Relaxed structures: InSe on HfSe3

In the stack, the two sheets are strained by up to about 3% to share a cell.

The stack (Hf16In22Se70), relaxed in r2SCAN+rVV10:
108
Lattice="10.7246 0 0 0.3751 14.6734 0 0 0 29.0044" pbc="T T F"
Se 2.328 0.941 6.974
Se 4.682 0.895 6.973
Se 7.691 0.941 6.973
Se 10.046 0.896 6.974
Se 2.422 4.609 6.974
Se 4.776 4.563 6.974
Se 7.785 4.609 6.973
Se 10.139 4.564 6.974
Se 4.869 8.232 6.974
Se 10.233 8.232 6.974
Se 2.515 8.277 6.974
Se 7.879 8.278 6.974
Se 2.609 11.946 6.974
Se 4.963 11.9 6.973
Se 7.973 11.946 6.974
Se 10.327 11.9 6.974
Hf 3.551 2.751 8.6
Hf 8.914 2.753 8.6
Hf 3.645 6.42 8.6
Hf 9.008 6.42 8.6
Hf 3.739 10.088 8.6
Hf 9.102 10.089 8.6
Hf 3.833 13.756 8.599
Hf 9.196 13.758 8.6
Se 6.235 2.749 9.571
Se 0.872 2.755 9.578
Se 0.964 6.422 9.581
Se 6.327 6.418 9.57
Se 1.057 10.088 9.581
Se 6.417 10.089 9.569
Se 1.153 13.757 9.577
Se 6.513 13.757 9.571
Se 3.506 0.916 10.581
Se 8.868 0.92 10.581
Se 3.599 4.587 10.58
Se 8.964 4.588 10.582
Se 3.689 8.256 10.582
Se 9.055 8.254 10.581
Se 3.783 11.923 10.583
Se 9.148 11.924 10.579
Hf 6.287 4.581 11.55
Hf 6.365 8.252 11.546
Hf 6.455 11.922 11.55
Hf 0.831 0.92 11.557
Hf 6.189 0.914 11.553
Hf 0.924 4.59 11.563
Hf 1.008 8.257 11.568
Hf 1.102 11.924 11.561
Se 5.045 2.766 13.146
Se 7.61 10.068 13.123
Se 2.045 2.725 13.204
Se 7.399 2.73 13.212
Se 10.415 2.787 13.167
Se 2.143 6.405 13.201
Se 5.143 6.422 13.157
Se 7.499 6.41 13.175
Se 10.513 6.442 13.204
Se 2.237 10.063 13.192
Se 5.256 10.099 13.212
Se 10.606 10.119 13.208
Se 2.326 13.72 13.194
Se 7.697 13.726 13.162
Se 5.342 13.779 13.197
Se 10.696 13.8 13.17
Se 2.607 0.614 16.676
Se 9.46 1.931 16.69
Se 5.603 3.281 16.713
Se 1.729 4.608 16.676
Se 8.593 5.934 16.695
Se 4.727 7.287 16.698
Se 0.857 8.601 16.677
Se 7.718 9.938 16.715
Se 3.851 11.287 16.678
Se 10.712 12.602 16.689
Se 6.842 13.949 16.716
In 0.307 0.174 17.936
In 3.288 2.848 17.937
In 10.157 4.175 17.937
In 6.292 5.521 17.947
In 2.421 6.845 17.934
In 9.29 8.17 17.942
In 5.403 9.526 17.946
In 1.552 10.84 17.933
In 8.414 12.182 17.943
In 4.53 13.521 17.941
In 7.169 1.512 17.953
In 0.303 0.177 20.73
In 7.16 1.509 20.738
In 3.297 2.846 20.73
In 10.157 4.18 20.73
In 6.291 5.519 20.733
In 2.423 6.845 20.728
In 9.281 8.18 20.73
In 5.409 9.517 20.733
In 1.55 10.845 20.727
In 8.41 12.181 20.729
In 4.538 13.518 20.733
Se 2.604 0.608 21.98
Se 9.466 1.939 21.976
Se 5.598 3.278 21.977
Se 1.733 4.609 21.98
Se 8.593 5.941 21.978
Se 4.723 7.277 21.98
Se 0.859 8.608 21.977
Se 7.718 9.942 21.974
Se 3.848 11.278 21.981
Se 10.713 12.61 21.974
Se 6.844 13.941 21.977
